Relaxed structures from a DFT study of CF3 adsorbed on fluorinated α-Al2O3(0001), with 15.3 bridging F per nm²

They can include metastable forms and reference structures, such as a clean host or a free molecule. Learned potentials proposed many of the starting structures, and made any amorphous part.

A slab (Al42CF45O42, net moment 1 μB), relaxed in r2SCAN+rVV10 with the first 28 atoms held:
130
Lattice="12.5758 0 0 -6.2879 10.891 0 0 0 23" pbc="T T F"
F 10.91 0.639 5
F 1.387 1.123 5.001
F 3.873 1.349 5.001
F 6.419 2.195 5.001
F 9.472 2.679 5
F -0.618 2.905 5
F 1.928 3.751 5
F 4.981 4.235 5
F 7.466 4.461 5
F -2.563 5.307 5
F 0.489 5.791 5
F 2.975 6.017 5
F 5.521 6.863 5
F -4.002 7.347 5
F -1.516 7.573 5
F 1.03 8.419 5.001
F 4.082 8.903 5
F 6.568 9.129 5
F -3.462 9.975 5
F -0.409 10.459 5
F 2.077 10.684 5
Al 5.391 1.038 5.824
Al 0.899 2.593 5.824
Al 8.984 4.149 5.824
Al 4.492 5.705 5.824
Al 0.001 7.261 5.824
Al -4.49 8.817 5.824
Al 3.594 10.373 5.824
Al 2.696 0.519 6.153
Al 10.78 2.075 6.152
Al 6.289 3.631 6.153
Al 1.797 5.186 6.152
Al -2.694 6.742 6.152
Al 5.391 8.298 6.152
Al 0.899 9.854 6.153
O 4.28 0.076 7.066
O 6.778 0.556 7.066
O 9.605 0.924 7.066
O -0.212 1.632 7.066
O 2.287 2.112 7.066
O 5.113 2.48 7.066
O 7.873 3.188 7.066
O 10.371 3.668 7.065
O 0.622 4.036 7.065
O 3.382 4.744 7.066
O 5.88 5.224 7.066
O 8.706 5.592 7.065
O -1.11 6.3 7.065
O 1.389 6.779 7.066
O 4.215 7.148 7.066
O 6.975 7.856 7.066
O -3.103 8.336 7.066
O -0.276 8.703 7.066
O 2.483 9.412 7.066
O 4.982 9.891 7.066
O -4.768 10.259 7.066
Al 0.001 0 7.881
Al 8.085 1.556 7.881
Al 3.594 3.112 7.881
Al -0.897 4.668 7.88
Al 7.187 6.224 7.881
Al 2.696 7.78 7.881
Al -1.796 9.335 7.881
Al 5.39 1.037 8.426
Al 0.899 2.593 8.425
Al 8.983 4.149 8.425
Al 4.493 5.705 8.425
Al 0 7.261 8.425
Al -4.491 8.817 8.426
Al 3.594 10.372 8.426
O 8.361 0.112 9.242
O 11.188 0.482 9.242
O 1.112 0.961 9.242
O 3.87 1.669 9.242
O 6.697 2.038 9.242
O 9.196 2.517 9.241
O -0.622 3.224 9.24
O 2.206 3.594 9.24
O 4.705 4.073 9.242
O 7.463 4.78 9.242
O -2.286 5.151 9.241
O 0.214 5.629 9.241
O 2.973 6.336 9.241
O 5.799 6.706 9.242
O 8.299 7.185 9.242
O -1.52 7.892 9.242
O 1.307 8.262 9.242
O 3.807 8.74 9.242
O 6.565 9.448 9.242
O -3.184 9.818 9.242
O -0.684 10.296 9.242
Al 2.696 0.519 10.163
Al 10.779 2.074 10.162
Al 6.288 3.631 10.163
Al 1.798 5.187 10.158
Al -2.694 6.743 10.163
Al 5.39 8.298 10.163
Al 0.899 9.854 10.163
Al 0.001 0.001 10.477
Al 8.085 1.556 10.476
Al 3.594 3.112 10.477
Al -0.901 4.668 10.475
Al 7.187 6.224 10.476
Al 2.695 7.779 10.476
Al -1.796 9.335 10.476
F 7.056 0.401 11.311
F 9.6 1.242 11.31
F -0.485 1.47 11.311
F 2.565 1.956 11.309
F 5.108 2.799 11.311
F 7.599 3.024 11.311
F -1.93 3.512 11.307
F 0.618 4.349 11.302
F 3.106 4.579 11.311
F 6.158 5.069 11.311
F 8.702 5.91 11.311
F -1.382 6.136 11.311
F 1.665 6.623 11.308
F 4.21 7.466 11.311
F 6.701 7.692 11.311
F -2.824 8.18 11.311
F -0.281 9.022 11.311
F 2.209 9.247 11.311
F 5.26 9.737 11.311
F -4.773 10.578 11.311
F -2.281 10.804 11.311
F 1.171 2.929 13.751
F -0.578 4.225 13.863
F 1.423 5.081 13.98
C 0.669 4.036 14.261

A slab (Al42CF45O42, net moment 1 μB), relaxed in r2SCAN+rVV10 with the first 28 atoms held:
130
Lattice="12.5758 0 0 -6.2879 10.891 0 0 0 23" pbc="T T F"
F 10.91 0.639 5
F 1.387 1.123 5.001
F 3.873 1.349 5.001
F 6.419 2.195 5.001
F 9.472 2.679 5
F -0.618 2.905 5
F 1.928 3.751 5
F 4.981 4.235 5
F 7.466 4.461 5
F -2.563 5.307 5
F 0.489 5.791 5
F 2.975 6.017 5
F 5.521 6.863 5
F -4.002 7.347 5
F -1.516 7.573 5
F 1.03 8.419 5.001
F 4.082 8.903 5
F 6.568 9.129 5
F -3.462 9.975 5
F -0.409 10.459 5
F 2.077 10.684 5
Al 5.391 1.038 5.824
Al 0.899 2.593 5.824
Al 8.984 4.149 5.824
Al 4.492 5.705 5.824
Al 0.001 7.261 5.824
Al -4.49 8.817 5.824
Al 3.594 10.373 5.824
Al 2.696 0.519 6.153
Al 10.78 2.075 6.152
Al 6.289 3.631 6.153
Al 1.797 5.186 6.152
Al -2.694 6.742 6.152
Al 5.391 8.298 6.152
Al 0.899 9.854 6.153
O 4.28 0.076 7.066
O 6.778 0.556 7.066
O 9.605 0.924 7.066
O -0.212 1.632 7.066
O 2.287 2.112 7.066
O 5.113 2.48 7.066
O 7.873 3.188 7.066
O 10.371 3.668 7.066
O 0.622 4.036 7.066
O 3.381 4.744 7.066
O 5.88 5.224 7.066
O 8.707 5.592 7.066
O -1.11 6.3 7.066
O 1.389 6.779 7.066
O 4.215 7.147 7.066
O 6.975 7.856 7.066
O -3.103 8.335 7.066
O -0.276 8.703 7.066
O 2.483 9.412 7.066
O 4.982 9.891 7.066
O -4.768 10.259 7.066
Al 0.001 0 7.881
Al 8.085 1.556 7.881
Al 3.594 3.112 7.881
Al -0.898 4.668 7.881
Al 7.187 6.224 7.88
Al 2.696 7.78 7.881
Al -1.796 9.335 7.881
Al 5.39 1.037 8.425
Al 0.899 2.593 8.426
Al 8.984 4.149 8.426
Al 4.492 5.705 8.425
Al 0 7.261 8.425
Al -4.49 8.817 8.425
Al 3.594 10.372 8.426
O 8.361 0.112 9.242
O 11.189 0.482 9.242
O 1.113 0.961 9.242
O 3.87 1.668 9.242
O 6.697 2.038 9.241
O 9.197 2.517 9.242
O -0.621 3.224 9.242
O 2.206 3.594 9.241
O 4.706 4.073 9.242
O 7.463 4.78 9.242
O -2.286 5.15 9.242
O 0.213 5.629 9.241
O 2.972 6.336 9.242
O 5.799 6.706 9.243
O 8.299 7.185 9.242
O -1.52 7.892 9.241
O 1.307 8.262 9.241
O 3.807 8.74 9.242
O 6.565 9.448 9.242
O -3.184 9.818 9.242
O -0.684 10.296 9.242
Al 2.695 0.518 10.163
Al 10.78 2.074 10.163
Al 6.29 3.629 10.161
Al 1.795 5.186 10.16
Al -2.693 6.742 10.163
Al 5.391 8.299 10.161
Al 0.898 9.854 10.163
Al 0.001 0 10.477
Al 8.086 1.555 10.477
Al 3.594 3.109 10.476
Al -0.898 4.667 10.477
Al 7.189 6.224 10.476
Al 2.693 7.78 10.476
Al -1.796 9.335 10.477
F 7.056 0.401 11.31
F 9.6 1.241 11.31
F -0.485 1.469 11.31
F 2.564 1.956 11.31
F 5.109 2.8 11.31
F 7.6 3.024 11.31
F -1.927 3.513 11.31
F 0.617 4.354 11.309
F 3.106 4.579 11.309
F 6.163 5.067 11.312
F 8.702 5.91 11.31
F -1.383 6.136 11.31
F 1.666 6.623 11.309
F 4.209 7.469 11.312
F 6.699 7.69 11.312
F -2.825 8.18 11.31
F -0.281 9.021 11.31
F 2.209 9.248 11.31
F 5.26 9.736 11.31
F -4.773 10.576 11.31
F -2.282 10.804 11.31
C 4.428 5.654 13.666
F 3.252 6.188 13.943
F 4.454 4.37 13.978
F 5.404 6.309 14.268

A slab (Al42CF45O42, net moment 1 μB), relaxed in r2SCAN+rVV10 with the first 28 atoms held:
130
Lattice="12.5758 0 0 -6.2879 10.891 0 0 0 23" pbc="T T F"
F 10.91 0.639 5
F 1.387 1.123 5.001
F 3.873 1.349 5.001
F 6.419 2.195 5.001
F 9.472 2.679 5
F -0.618 2.905 5
F 1.928 3.751 5
F 4.981 4.235 5
F 7.466 4.461 5
F -2.563 5.307 5
F 0.489 5.791 5
F 2.975 6.017 5
F 5.521 6.863 5
F -4.002 7.347 5
F -1.516 7.573 5
F 1.03 8.419 5.001
F 4.082 8.903 5
F 6.568 9.129 5
F -3.462 9.975 5
F -0.409 10.459 5
F 2.077 10.684 5
Al 5.391 1.038 5.824
Al 0.899 2.593 5.824
Al 8.984 4.149 5.824
Al 4.492 5.705 5.824
Al 0.001 7.261 5.824
Al -4.49 8.817 5.824
Al 3.594 10.373 5.824
Al 2.696 0.519 6.153
Al 10.78 2.075 6.152
Al 6.289 3.631 6.153
Al 1.797 5.186 6.152
Al -2.694 6.742 6.152
Al 5.39 8.298 6.152
Al 0.899 9.854 6.152
O 4.28 0.076 7.066
O 6.778 0.556 7.066
O 9.605 0.924 7.066
O -0.212 1.632 7.066
O 2.287 2.112 7.066
O 5.113 2.48 7.066
O 7.873 3.188 7.066
O 10.371 3.668 7.066
O 0.622 4.036 7.066
O 3.381 4.744 7.066
O 5.88 5.224 7.066
O 8.707 5.591 7.065
O -1.11 6.3 7.066
O 1.389 6.78 7.066
O 4.215 7.148 7.065
O 6.975 7.856 7.065
O -3.103 8.336 7.065
O -0.276 8.704 7.066
O 2.483 9.412 7.066
O 4.982 9.892 7.066
O -4.767 10.259 7.066
Al 0.001 0 7.881
Al 8.085 1.556 7.881
Al 3.594 3.112 7.881
Al -0.897 4.668 7.881
Al 7.187 6.224 7.88
Al 2.696 7.78 7.881
Al -1.796 9.335 7.88
Al 5.39 1.038 8.426
Al 0.899 2.593 8.426
Al 8.983 4.149 8.425
Al 4.492 5.705 8.425
Al 0.001 7.261 8.425
Al -4.491 8.817 8.425
Al 3.594 10.373 8.425
O 8.362 0.113 9.242
O 11.188 0.483 9.242
O 1.113 0.961 9.242
O 3.87 1.668 9.242
O 6.697 2.038 9.242
O 9.197 2.517 9.242
O -0.621 3.225 9.242
O 2.206 3.594 9.242
O 4.706 4.073 9.242
O 7.463 4.78 9.242
O -2.285 5.15 9.241
O 0.214 5.629 9.242
O 2.972 6.336 9.242
O 5.799 6.706 9.241
O 8.299 7.184 9.239
O -1.519 7.892 9.24
O 1.308 8.262 9.242
O 3.807 8.741 9.241
O 6.565 9.449 9.241
O -3.184 9.818 9.241
O -0.684 10.297 9.242
Al 2.695 0.519 10.163
Al 10.78 2.075 10.163
Al 6.289 3.631 10.163
Al 1.797 5.187 10.163
Al -2.693 6.742 10.159
Al 5.39 8.299 10.161
Al 0.899 9.854 10.163
Al 0.001 0 10.477
Al 8.085 1.556 10.476
Al 3.594 3.112 10.476
Al -0.898 4.668 10.476
Al 7.186 6.223 10.475
Al 2.696 7.779 10.476
Al -1.796 9.336 10.475
F 7.057 0.401 11.311
F 9.6 1.243 11.311
F -0.485 1.469 11.311
F 2.565 1.957 11.311
F 5.108 2.799 11.311
F 7.599 3.025 11.311
F -1.927 3.514 11.31
F 0.617 4.355 11.311
F 3.108 4.58 11.311
F 6.158 5.069 11.311
F 8.703 5.911 11.308
F -1.384 6.138 11.309
F 1.667 6.625 11.311
F 4.212 7.466 11.31
F 6.704 7.696 11.304
F -2.827 8.181 11.305
F -0.282 9.021 11.31
F 2.21 9.248 11.311
F 5.26 9.736 11.31
F -4.773 10.577 11.311
F -2.282 10.803 11.311
F -4.416 8.643 13.744
F 7.465 6.581 13.878
F -2.98 7.024 13.999
C -4.197 7.453 14.27
